Relaxed surfaces of LaPd2Pb (Pmma)

Miller indices refer to the conventional cell with roughly a = 5.8 Å, b = 4.3 Å, c = 7.3 Å. A slab's termination, or an adsorbate's site, needn't be the most stable one. Unless it was free, the lattice is the bulk crystal's, which may come from another functional.

A (001) slab (2 La, 2 Pb and 4 Pd atoms), relaxed in RPBE:
8
Lattice="4.4155 0 0 0 5.9031 0 0 0 21.3222" pbc="T T F"
Pb 2.208 1.476 7.827
La 0 4.427 8.892
Pd 0 1.476 9.56
Pd 2.208 0 10.661
Pd 2.208 2.952 10.661
Pd 0 4.427 11.762
La 0 1.476 12.43
Pb 2.208 4.427 13.495

A (001) slab with C added as an adsorbate (1 C, 4 La, 4 Pb and 8 Pd atoms), relaxed in RPBE with the first 10 atoms held:
17
Lattice="4.4155 5.9031 0 -4.4155 5.9031 0 0 0 21.3222" pbc="T T F"
Pb -2.208 7.379 6.577
Pb 2.208 7.379 6.577
La 0 4.427 7.642
La 0 10.33 7.642
Pd 0 1.476 8.31
Pd 0 7.379 8.31
Pd -2.208 2.952 9.411
Pd 2.208 2.952 9.411
Pd -2.208 5.903 9.411
Pd 2.208 5.903 9.411
Pd 0.045 4.436 10.526
Pd -0.127 10.352 10.643
La 0.119 1.498 11.296
La 0.302 7.302 11.269
C 2.697 5.815 11.427
Pb -2.178 4.47 12.195
Pb 2.093 3.959 12.553

A (001) slab with C added as an adsorbate (1 C, 4 La, 4 Pb and 8 Pd atoms), relaxed in RPBE with the first 10 atoms held:
17
Lattice="4.4155 5.9031 0 -4.4155 5.9031 0 0 0 21.3222" pbc="T T F"
Pb -2.208 7.379 6.577
Pb 2.208 7.379 6.577
La 0 4.427 7.642
La 0 10.33 7.642
Pd 0 1.476 8.31
Pd 0 7.379 8.31
Pd -2.208 2.952 9.411
Pd 2.208 2.952 9.411
Pd -2.208 5.903 9.411
Pd 2.208 5.903 9.411
Pd -0.054 4.416 10.535
Pd 0.054 10.319 10.535
La 0.059 1.44 11.309
La -0.059 7.343 11.309
C -2.208 6.118 11.487
Pb 2.208 4.508 12.191
Pb -2.208 4.063 12.441

A (001) slab with CH3 added as an adsorbate (1 C, 3 H, 4 La, 4 Pb and 8 Pd atoms), relaxed in RPBE with the first 10 atoms held:
20
Lattice="4.4155 5.9031 0 -4.4155 5.9031 0 0 0 21.3222" pbc="T T F"
Pb -2.208 7.379 6.577
Pb 2.208 7.379 6.577
La 0 4.427 7.642
La 0 10.33 7.642
Pd 0 1.476 8.31
Pd 0 7.379 8.31
Pd -2.208 2.952 9.411
Pd 2.208 2.952 9.411
Pd -2.208 5.903 9.411
Pd 2.208 5.903 9.411
Pd 0.001 4.429 10.577
Pd 0.001 10.329 10.577
La 0.267 1.476 11.286
La -0.281 7.379 11.277
Pb -2.204 3.905 12.217
Pb 2.211 4.949 12.217
C -2.304 7.381 13.253
H 1.55 2.362 13.627
H -2.859 6.493 13.628
H -1.384 7.384 13.874

A (001) slab with CH3 added as an adsorbate (1 C, 3 H, 4 La, 4 Pb and 8 Pd atoms), relaxed in RPBE with the first 10 atoms held:
20
Lattice="4.4155 5.9031 0 -4.4155 5.9031 0 0 0 21.3222" pbc="T T F"
Pb -2.208 7.379 6.577
Pb 2.208 7.379 6.577
La 0 4.427 7.642
La 0 10.33 7.642
Pd 0 1.476 8.31
Pd 0 7.379 8.31
Pd -2.208 2.952 9.411
Pd 2.208 2.952 9.411
Pd -2.208 5.903 9.411
Pd 2.208 5.903 9.411
Pd 0.002 4.426 10.581
Pd -0.002 10.329 10.581
La 0.276 1.473 11.279
La -0.276 7.376 11.279
Pb -2.208 3.921 12.217
Pb 2.208 4.972 12.218
C -2.208 7.282 13.264
H -3.071 6.761 13.734
H -1.344 6.76 13.734
H -2.207 8.298 13.713

A (001) slab with CH3 added as an adsorbate (1 C, 3 H, 4 La, 4 Pb and 8 Pd atoms), relaxed in RPBE with the first 10 atoms held:
20
Lattice="4.4155 5.9031 0 -4.4155 5.9031 0 0 0 21.3222" pbc="T T F"
Pb -2.208 7.379 6.577
Pb 2.208 7.379 6.577
La 0 4.427 7.642
La 0 10.33 7.642
Pd 0 1.476 8.31
Pd 0 7.379 8.31
Pd -2.208 2.952 9.411
Pd 2.208 2.952 9.411
Pd -2.208 5.903 9.411
Pd 2.208 5.903 9.411
Pd 0 4.441 10.478
Pd 0.002 10.318 10.478
La -0.002 1.482 11.144
La -0.02 7.381 11.462
Pb -2.21 4.416 12.186
Pb 2.213 4.462 12.182
C -0.122 7.262 13.974
H 0.749 7.846 14.333
H -0.053 6.259 14.427
H -1.026 7.75 14.384

A (001) slab (4 La, 4 Pb and 8 Pd atoms), relaxed in RPBE with the first 10 atoms held:
16
Lattice="4.4155 5.9031 0 -4.4155 5.9031 0 0 0 21.3222" pbc="T T F"
Pb -2.208 7.379 6.577
Pb 2.208 7.379 6.577
La 0 4.427 7.642
La 0 10.33 7.642
Pd 0 1.476 8.31
Pd 0 7.379 8.31
Pd -2.208 2.952 9.411
Pd 2.208 2.952 9.411
Pd -2.208 5.903 9.411
Pd 2.208 5.903 9.411
Pd 0 4.427 10.514
Pd 0 10.33 10.514
La 0 1.476 11.173
La 0 7.379 11.173
Pb -2.208 4.423 12.246
Pb 2.207 4.431 12.246
